Relaxed structures: Pm-3m MgAu(111) on I4/mmm WSi2(110)

1 cell of MgAu(111) on 1 of WSi2(110), with [1-10] along [1-11]; the film is strained by −1.5% and −2.2% in the plane and +1.5% along its normal. The learned potential PET-MAD placed the film on the substrate, for up to three pairs of terminations. DFT then relaxed up to 6 Å on each side of the interface, with the rest of the substrate held and the rest of the film rigid, and the same atoms of each slab alone.

The interface (7 Au, 7 Mg, 12 Si and 6 W atoms), relaxed in r2SCAN+rVV10:
32
Lattice="4.508 0 0 -2.2313 3.917 0 0 0 40.32" pbc="T T F"
Si 3.411 0.643 7.412
Si -1.134 3.282 7.413
W 1.142 1.959 7.571
Si 2.262 1.307 9.696
Si 0.017 2.612 9.695
W 0.001 0.002 9.77
Si 3.393 0.648 11.973
W 1.138 1.959 11.973
Si -1.117 3.269 11.973
Si 2.255 1.309 14.237
Si 0.027 2.604 14.237
W -2.229 3.915 14.23
Si 3.403 0.641 16.507
W 1.143 1.955 16.481
Si -1.116 3.268 16.518
Si 2.305 1.279 18.748
W -2.225 3.912 18.698
Si -0.022 2.632 18.764
Au 1.137 1.956 20.846
Mg -1.122 3.268 21.521
Au 3.36 0.663 22.481
Mg 1.123 1.963 23.536
Au -1.141 3.278 24.439
Mg 3.356 0.665 25.361
Au 1.107 1.972 26.347
Mg -1.139 3.277 27.3
Au 3.348 0.668 28.258
Mg 1.1 1.976 29.205
Au -1.154 3.284 30.121
Mg 3.337 0.675 31.142
Au 1.091 1.982 32.053
Mg -1.161 3.291 32.962

The strained slab of Pm-3m MgAu(111) alone (7 Au and 7 Mg atoms), relaxed in r2SCAN+rVV10:
14
Lattice="4.508 0 0 -2.2313 3.917 0 0 0 25.6" pbc="T T F"
Au 1.172 1.926 6.802
Mg -1.083 3.236 7.314
Au 3.392 0.635 8.332
Mg 1.16 1.933 9.43
Au -1.067 3.228 10.277
Mg 3.411 0.625 11.224
Au 1.137 1.947 12.212
Mg -1.109 3.253 13.166
Au 3.378 0.643 14.123
Mg 1.13 1.951 15.07
Au -1.124 3.259 15.986
Mg 3.367 0.65 17.007
Au 1.121 1.958 17.918
Mg -1.131 3.266 18.827

The interface (7 Au, 7 Mg, 12 Si and 6 W atoms), relaxed in r2SCAN+rVV10:
32
Lattice="4.508 0 0 -2.2313 3.917 0 0 0 40.32" pbc="T T F"
Si 3.411 0.643 7.426
Si -1.134 3.282 7.426
W 1.142 1.959 7.585
Si 2.262 1.307 9.71
Si 0.017 2.612 9.708
W 0.001 0.002 9.783
Si 3.393 0.648 11.987
W 1.138 1.959 11.987
Si -1.117 3.269 11.987
Si 2.259 1.306 14.241
W -2.231 3.916 14.247
Si 0.024 2.605 14.252
Si 3.395 0.646 16.549
W 1.147 1.952 16.488
Si -1.122 3.271 16.525
Si 0.026 2.603 18.671
Si 2.257 1.306 18.836
W -2.203 3.9 18.756
Mg 0.815 2.159 21.028
Au -1.505 3.507 21.792
Mg 3.017 0.877 22.778
Au 0.753 2.192 23.756
Mg -1.477 3.488 24.658
Au 3.037 0.865 25.595
Mg 0.796 2.167 26.58
Au -1.45 3.472 27.533
Mg 3.037 0.865 28.498
Au 0.785 2.172 29.433
Mg -1.465 3.481 30.324
Au 3.021 0.873 31.4
Mg 0.775 2.179 32.34
Au -1.476 3.486 32.972

The strained slab of Pm-3m MgAu(111) alone (7 Au and 7 Mg atoms), relaxed in r2SCAN+rVV10:
14
Lattice="4.508 0 0 -2.2313 3.917 0 0 0 25.6" pbc="T T F"
Mg 0.761 2.179 6.773
Au -1.519 3.505 7.681
Mg 2.996 0.881 8.579
Au 0.773 2.173 9.623
Mg -1.484 3.485 10.52
Au 2.991 0.884 11.422
Mg 0.774 2.174 12.436
Au -1.472 3.479 13.389
Mg 3.015 0.871 14.354
Au 0.763 2.179 15.29
Mg -1.487 3.488 16.18
Au 2.999 0.88 17.257
Mg 0.753 2.186 18.197
Au -1.498 3.493 18.829
